Relaxed surfaces of CsGeAlO4 (P21)

Miller indices refer to the conventional cell with roughly a = 9.3 Å, b = 5.5 Å, c = 9.2 Å, beta = 90.3°. A slab's termination, or an adsorbate's site, needn't be the most stable one. Unless it was free, the lattice is the bulk crystal's, which may come from another functional.

A (001) slab (8 Al, 8 Cs, 8 Ge and 32 O atoms), relaxed in r2SCAN:
56
Lattice="5.5172 0 0 0 9.3996 0 0 0 35.0928" pbc="T T F"
Cs 4.343 7.654 8.513
O 3.017 4.93 8.872
O 4.51 2.53 10.108
Ge 4.101 4.236 10.1
Al 1.827 5.531 10.129
O 0.132 5.048 10.181
O 1.804 7.262 10.203
O 2.591 0.564 10.681
O 5.334 9.268 10.738
Ge 4.168 1.111 11.115
Al 1.454 8.712 11.103
O 2.941 4.755 11.357
O 4.272 1.571 12.787
O 1.562 8.332 12.831
Cs 4.247 6.847 12.931
Cs 1.382 3.077 13.054
Al 4.211 1.187 14.499
Ge 1.442 8.848 14.481
O 2.562 0.705 14.925
O 5.325 9.269 14.911
O 2.801 4.807 15.147
O 0.036 5.339 15.156
O 4.641 2.597 15.385
O 1.95 7.495 15.504
Al 4.329 4.233 15.81
Ge 1.561 5.802 15.848
Cs 1.552 2.241 17.476
O 4.287 4.407 17.534
O 1.529 5.685 17.559
Cs 4.31 7.851 17.617
Ge 4.32 4.29 19.245
Al 1.57 5.859 19.283
O 4.708 2.597 19.588
O 1.882 7.494 19.708
O 2.795 4.753 19.936
O 0.042 5.285 19.946
O 2.567 0.823 20.182
O 5.321 9.386 20.168
Ge 4.201 1.244 20.611
Al 1.452 8.905 20.594
Cs 4.141 7.015 22.039
Cs 1.489 3.245 22.162
O 4.321 1.759 22.262
O 1.514 8.521 22.306
O 0.182 5.337 23.736
Al 4.212 1.379 23.99
Ge 1.409 8.981 23.977
O 5.35 0.128 24.411
O 2.576 0.823 24.355
O 4.563 2.83 24.889
O 2.891 5.044 24.912
Al 4.586 4.561 24.964
Ge 1.342 5.856 24.993
O 1.752 7.562 24.985
O 0.258 5.161 26.221
Cs 1.584 2.438 26.579

A (001) slab (8 Al, 8 Cs, 8 Ge and 32 O atoms), relaxed in r2SCAN with the first 32 atoms held:
56
Lattice="5.5172 0 0 0 9.3996 0 0 0 35.2124" pbc="T T F"
Cs 4.138 6.688 12.844
O 4.272 1.557 12.88
Cs 1.379 3.173 13.036
O 1.513 8.304 12.999
Al 4.166 1.208 14.603
Ge 1.386 8.867 14.63
O 2.507 0.746 15.007
O 5.27 9.3 15.048
O 2.776 4.888 15.176
O 0.009 5.377 15.197
O 4.585 2.651 15.44
O 1.872 7.549 15.708
Al 4.291 4.289 15.862
Ge 1.519 5.827 15.929
Cs 1.525 2.257 17.523
O 4.231 4.498 17.583
O 1.472 5.593 17.63
Cs 4.283 7.835 17.689
Ge 4.278 4.265 19.283
Al 1.533 5.802 19.35
O 4.631 2.543 19.505
O 1.826 7.441 19.773
O 2.768 4.715 20.015
O 0.018 5.204 20.037
O 2.512 0.792 20.165
O 5.266 9.346 20.205
Ge 4.145 1.225 20.582
Al 1.408 8.884 20.609
O 4.272 1.788 22.213
Cs 4.138 6.918 22.177
O 1.513 8.535 22.332
Cs 1.379 3.404 22.369
Cs 1.501 1.898 8.541
O 0.048 4.705 8.811
Ge 4.412 4.128 10.034
O 2.705 4.486 10.036
O 4.44 2.345 10.077
Al 1.185 5.434 10.076
O 1.552 7.056 10.444
O 2.547 0.437 10.839
O 5.341 9.239 10.814
Ge 4.141 0.995 11.239
O 5.469 4.788 11.289
Al 1.379 8.568 11.258
O 2.71 5.303 23.924
Al 4.137 1.524 23.955
Ge 1.383 9.097 23.973
O 5.305 0.255 24.373
O 2.582 0.853 24.399
O 4.31 3.035 24.768
Al 3.944 4.658 25.136
O 1.682 7.746 25.135
O 5.463 5.606 25.176
Ge 1.653 5.964 25.179
O 2.807 5.387 26.401
Cs 4.26 8.194 26.671
